Relaxed structures: CsBeCuS2

In CsBeCuS2, one Be atom in 8 was replaced by Mg or Ga. All runs used one cell of 40 atoms, in which the atoms and the lattice relaxed.

CsBeCuS2 (Cmme), relaxed in r2SCAN:
{"group": "Cmme", "cell": {"a": 5.565, "b": 13.443, "c": 6.008}, "sites": [["Be", "4b", 0.25, 0, 0.5], ["Cs", "4g", 0, 0.25, 0.7623], ["Cu", "4c", 0, 0, 0], ["S", "8m", 0, 0.0853, 0.3053]]}

CsBeCuS2 (Cmme), relaxed in PBEsol:
{"group": "Cmme", "cell": {"a": 5.496, "b": 13.173, "c": 5.952}, "sites": [["Be", "4b", 0.25, 0, 0.5], ["Cs", "4g", 0, 0.25, 0.7616], ["Cu", "4c", 0, 0, 0], ["S", "8m", 0, 0.0876, 0.3048]]}

Mg substituting for Be in CsBeCuS2 (Cmme), 1 in 8, relaxed in r2SCAN:
{"group": "C2", "cell": {"a": 13.236, "b": 13.558, "c": 11.303, "beta": 115.28}, "sites": [["Be", "2a", 0, 0.2504, 0], ["Be", "2b", 0, 0.2496, 0.5], ["Be", "2b", 0, 0.7501, 0.5], ["Be", "4c", 0.0006, 0.75, 0.7406], ["Be", "4c", 0.0011, 0.25, 0.7514], ["Cs", "4c", 0.1306, 0.496, 0.1919], ["Cs", "4c", 0.1312, 0.0063, 0.4455], ["Cs", "4c", 0.1325, 0.0025, 0.9417], ["Cs", "4c", 0.1331, 0.4952, 0.6848], ["Cu", "4c", 0.2489, 0.7506, 0.5023], ["Cu", "4c", 0.2491, 0.7511, 0.2543], ["Cu", "4c", 0.2498, 0.7496, 0.7472], ["Cu", "4c", 0.2499, 0.2488, 0.005], ["Mg", "2a", 0, 0.7496, 0], ["S", "4c", 0.0962, 0.1659, 0.1731], ["S", "4c", 0.0965, 0.3331, 0.4223], ["S", "4c", 0.0972, 0.6633, 0.427], ["S", "4c", 0.0982, 0.8369, 0.6702], ["S", "4c", 0.0982, 0.335, 0.9242], ["S", "4c", 0.0985, 0.1661, 0.6752], ["S", "4c", 0.1027, 0.8429, 0.1973], ["S", "4c", 0.1038, 0.6568, 0.9062]]}

Mg substituting for Be in CsBeCuS2 (Cmme), 1 in 8, relaxed in PBEsol:
{"group": "C2", "cell": {"a": 13.091, "b": 13.305, "c": 11.163, "beta": 115.25}, "sites": [["Be", "2a", 0, 0.2505, 0], ["Be", "2b", 0, 0.2496, 0.5], ["Be", "2b", 0, 0.7502, 0.5], ["Be", "4c", 0.0007, 0.25, 0.7516], ["Be", "4c", 0.0009, 0.75, 0.7405], ["Cs", "4c", 0.1301, 0.4956, 0.1917], ["Cs", "4c", 0.1309, 0.0075, 0.4459], ["Cs", "4c", 0.132, 0.0027, 0.9416], ["Cs", "4c", 0.1328, 0.4942, 0.6839], ["Cu", "4c", 0.2481, 0.7508, 0.5012], ["Cu", "4c", 0.2484, 0.751, 0.252], ["Cu", "4c", 0.2494, 0.7495, 0.7476], ["Cu", "4c", 0.2498, 0.7488, 0.9968], ["Mg", "2a", 0, 0.7495, 0], ["S", "4c", 0.0967, 0.1638, 0.173], ["S", "4c", 0.097, 0.3349, 0.4225], ["S", "4c", 0.0971, 0.6607, 0.427], ["S", "4c", 0.0984, 0.8396, 0.6701], ["S", "4c", 0.0984, 0.3372, 0.9242], ["S", "4c", 0.0988, 0.1643, 0.6758], ["S", "4c", 0.1028, 0.8456, 0.1988], ["S", "4c", 0.1043, 0.6541, 0.9052]]}

Ga substituting for Be in CsBeCuS2 (Cmme), 1 in 8, relaxed in r2SCAN:
{"group": "C2", "cell": {"a": 13.335, "b": 13.415, "c": 11.281, "beta": 115.27}, "sites": [["Be", "2a", 0, 0.2516, 0], ["Be", "2b", 0, 0.2491, 0.5], ["Be", "2b", 0, 0.7509, 0.5], ["Be", "4c", 0.0012, 0.2505, 0.2498], ["Be", "4c", 0.0025, 0.7501, 0.7384], ["Cs", "4c", 0.132, 0.002, 0.9423], ["Cs", "4c", 0.1321, 0.0057, 0.4435], ["Cs", "4c", 0.1322, 0.4944, 0.6867], ["Cs", "4c", 0.1324, 0.4976, 0.1923], ["Cu", "4c", 0.2443, 0.2515, 0.0019], ["Cu", "4c", 0.2474, 0.2496, 0.7455], ["Cu", "4c", 0.2479, 0.7509, 0.4994], ["Cu", "4c", 0.2485, 0.7485, 0.7517], ["Ga", "2a", 0, 0.7436, 0], ["S", "4c", 0.0945, 0.3382, 0.9218], ["S", "4c", 0.0962, 0.1646, 0.675], ["S", "4c", 0.0964, 0.6635, 0.4268], ["S", "4c", 0.097, 0.166, 0.1732], ["S", "4c", 0.0979, 0.3333, 0.4243], ["S", "4c", 0.0983, 0.8383, 0.6702], ["S", "4c", 0.1018, 0.8353, 0.19], ["S", "4c", 0.1084, 0.6624, 0.9104]]}

Ga substituting for Be in CsBeCuS2 (Cmme), 1 in 8, relaxed in PBEsol:
{"group": "C2", "cell": {"a": 13.202, "b": 13.13, "c": 11.135, "beta": 115.21}, "sites": [["Be", "2a", 0, 0.2516, 0], ["Be", "2b", 0, 0.249, 0.5], ["Be", "2b", 0, 0.7509, 0.5], ["Be", "4c", 0.0014, 0.2504, 0.2497], ["Be", "4c", 0.0026, 0.7502, 0.7382], ["Cs", "4c", 0.1318, 0.0021, 0.9427], ["Cs", "4c", 0.1318, 0.494, 0.6866], ["Cs", "4c", 0.1318, 0.0063, 0.4438], ["Cs", "4c", 0.1326, 0.4973, 0.1925], ["Cu", "4c", 0.2442, 0.2517, 0.9993], ["Cu", "4c", 0.2471, 0.2496, 0.7465], ["Cu", "4c", 0.2474, 0.7509, 0.4992], ["Cu", "4c", 0.248, 0.7483, 0.7517], ["Ga", "2a", 0, 0.7441, 0], ["S", "4c", 0.0945, 0.3408, 0.9217], ["S", "4c", 0.0961, 0.162, 0.6753], ["S", "4c", 0.0965, 0.6608, 0.427], ["S", "4c", 0.0976, 0.1637, 0.1732], ["S", "4c", 0.0983, 0.3353, 0.4246], ["S", "4c", 0.0987, 0.8409, 0.6702], ["S", "4c", 0.1024, 0.8375, 0.1914], ["S", "4c", 0.1086, 0.6604, 0.9103]]}
